Relaxed surfaces of ScGeGa2 (P4/mmm)

Miller indices refer to the conventional cell with roughly a = 4.1 Å, c = 4.1 Å. A slab's termination, or an adsorbate's site, needn't be the most stable one. Unless it was free, the lattice is the bulk crystal's, which may come from another functional.

A (111) slab (14 Ga, 7 Ge and 7 Sc atoms), relaxed in r2SCAN:
28
Lattice="5.6595 0 0 2.8298 5.1749 0 0 0 29.1153" pbc="T T F"
Ga 1.408 1.202 7.289
Ga 4.251 1.202 7.289
Ge 2.83 3.837 7.395
Sc 5.66 3.767 7.624
Ge 5.66 2.096 9.808
Ga 4.216 4.796 9.802
Ga 7.103 4.796 9.802
Sc 2.83 2.201 9.944
Ge 2.83 0.571 12.217
Sc 5.66 0.568 12.203
Ga 4.254 3.165 12.208
Ga 7.065 3.165 12.208
Ga 1.415 1.573 14.558
Ga 4.245 1.573 14.558
Ge 2.83 4.16 14.558
Sc 5.66 4.16 14.558
Sc 2.83 2.577 16.912
Ge 5.66 2.575 16.898
Ga 4.254 5.155 16.908
Ga 7.065 5.155 16.908
Sc 5.66 0.945 19.172
Ge 2.83 1.05 19.307
Ga 4.216 3.525 19.313
Ga 7.103 3.525 19.313
Sc 5.66 4.553 21.491
Ge 2.83 4.483 21.72
Ga 1.422 1.943 21.826
Ga 4.238 1.943 21.826

A (101) slab (20 Ga, 10 Ge and 10 Sc atoms), relaxed in r2SCAN:
40
Lattice="5.8981 0 0 0 8.0038 0 0 0 29.5988" pbc="T T F"
Ga 1.632 6.003 7.575
Ge 4.897 6.003 7.717
Ga 0.368 0.04 8.729
Ga 0.368 3.962 8.729
Sc 3.272 4.122 9.084
Sc 3.272 7.884 9.084
Ga 4.943 2.001 10.094
Ge 1.912 2.001 10.26
Ge 1.725 6.003 10.424
Ga 4.944 6.003 10.452
Ga 3.499 0.015 11.867
Sc 0.541 0.072 11.919
Sc 0.541 3.93 11.919
Ga 3.499 3.987 11.867
Ge 5.016 2.001 13.341
Ga 2.085 6.003 13.303
Ge 5.06 6.003 13.34
Ga 2.107 2.001 13.355
Ga 0.701 0 14.799
Sc 3.65 0 14.799
Ga 0.701 4.002 14.799
Sc 3.65 4.002 14.799
Ga 5.194 6.003 16.244
Ge 2.24 2.001 16.258
Ga 5.215 2.001 16.295
Ge 2.285 6.003 16.258
Ga 3.801 4.017 17.732
Sc 0.861 4.074 17.68
Sc 0.861 7.931 17.68
Ga 3.801 7.989 17.732
Ga 2.356 2.001 19.146
Ge 5.575 2.001 19.175
Ge 5.388 6.003 19.339
Ga 2.357 6.003 19.505
Sc 4.029 0.12 20.515
Sc 4.029 3.882 20.515
Ga 1.035 4.041 20.87
Ga 1.035 7.964 20.87
Ge 2.403 2.001 21.882
Ga 5.668 2.001 22.023

A (212) slab (32 Ga, 16 Ge and 16 Sc atoms), relaxed in r2SCAN:
64
Lattice="5.8981 0 0 0.4674 17.0532 0 0 0 25.938" pbc="T T F"
Ga 0.323 1.35 7.459
Sc 3.284 1.259 7.759
Ga 2.152 12.165 8.142
Ge 1.915 3.557 8.181
Ga 4.841 3.586 8.171
Ge 5.321 12.183 8.204
Ga 0.822 14.426 8.585
Ga 3.512 5.868 8.731
Sc 3.733 14.419 8.955
Sc 0.536 5.791 9.056
Ge 5.074 8.193 9.349
Ga 5.442 16.705 9.332
Ga 2.154 8.175 9.355
Ge 2.307 16.758 9.458
Ga 0.785 10.482 9.736
Sc 3.708 10.543 10.113
Ga 3.469 2.108 10.352
Sc 0.538 2.074 10.465
Ge 2.242 12.972 10.828
Ga 5.379 12.961 10.798
Ge 5.015 4.43 11.01
Ga 2.155 4.457 10.964
Ga 3.941 15.353 11.535
Ga 0.754 6.855 11.586
Sc 0.994 15.437 11.647
Sc 3.715 6.776 11.718
Ga 5.296 9.18 12.092
Ge 2.368 9.176 12.187
Ge 4.971 0.672 12.347
Ga 2.066 0.698 12.408
Ga 3.936 11.573 12.781
Sc 0.978 11.515 12.863
Sc 3.606 3.093 13.075
Ga 0.649 3.035 13.157
Ga 2.519 13.91 13.53
Ge 5.513 13.936 13.591
Ge 2.217 5.432 13.751
Ga 5.187 5.428 13.846
Sc 0.87 7.832 14.22
Sc 4.058 16.224 14.291
Ga 3.831 7.753 14.352
Ga 1.111 16.308 14.403
Ge 5.468 10.178 14.928
Ga 2.43 10.151 14.974
Ge 2.343 1.636 15.11
Ga 5.104 1.646 15.14
Sc 4.047 12.534 15.473
Ga 1.116 12.5 15.586
Sc 0.877 4.065 15.825
Ga 3.799 4.126 16.202
Ge 2.745 14.903 16.48
Ga 2.431 6.433 16.583
Ge 5.409 6.415 16.589
Ga 5.509 14.956 16.606
Sc 4.049 8.817 16.882
Sc 0.852 0.189 16.983
Ga 1.073 8.74 17.207
Ga 3.763 0.181 17.353
Ge 5.162 2.425 17.734
Ga 2.433 2.443 17.796
Ga 5.642 11.022 17.767
Ge 2.67 11.051 17.757
Sc 1.301 13.349 18.179
Ga 4.262 13.258 18.479

A (112) slab (28 Ga, 14 Ge and 14 Sc atoms), relaxed in r2SCAN:
56
Lattice="5.6595 0 0 0 14.2551 0 0 0 26.941" pbc="T T F"
Ga 1.416 0.402 7.507
Ga 4.244 0.402 7.507
Ge 2.83 2.697 8.162
Sc 0 2.765 8.476
Ge 2.83 10.204 8.485
Sc 0 9.921 8.646
Ga 1.462 5.206 8.93
Ga 4.197 5.206 8.93
Ga 1.39 12.437 8.98
Ga 4.27 12.437 8.98
Ge 0 7.355 9.687
Sc 2.83 7.621 10.003
Ge 0 0.554 10.147
Sc 2.83 0.477 10.248
Ga 1.456 2.997 10.866
Ga 4.204 2.997 10.866
Ga 1.422 10.048 10.972
Ga 4.238 10.048 10.972
Ge 2.83 5.336 11.69
Sc 0 5.375 11.787
Ge 2.83 12.411 11.796
Sc 0 12.496 11.842
Ga 1.399 7.762 12.531
Ga 4.26 7.762 12.531
Ga 1.424 0.619 12.687
Ga 4.235 0.619 12.687
Ge 0 3.02 13.47
Sc 2.83 3.02 13.47
Ge 0 10.148 13.47
Sc 2.83 10.148 13.47
Ga 1.424 5.422 14.254
Ga 4.235 5.422 14.254
Ga 1.399 12.534 14.41
Ga 4.26 12.534 14.41
Sc 0 7.8 15.099
Ge 2.83 7.885 15.145
Sc 0 0.666 15.154
Ge 2.83 0.705 15.251
Ga 1.422 10.248 15.969
Ga 4.238 10.248 15.969
Ga 1.456 3.044 16.075
Ga 4.204 3.044 16.075
Sc 2.83 5.563 16.693
Ge 0 5.487 16.794
Sc 2.83 12.675 16.938
Ge 0 12.941 17.254
Ga 1.462 0.835 18.011
Ga 4.197 0.835 18.011
Ga 1.39 7.86 17.961
Ga 4.27 7.86 17.961
Sc 0 10.375 18.295
Sc 0 3.276 18.465
Ge 2.83 10.092 18.456
Ge 2.83 3.344 18.779
Ga 1.416 5.639 19.434
Ga 4.244 5.639 19.434
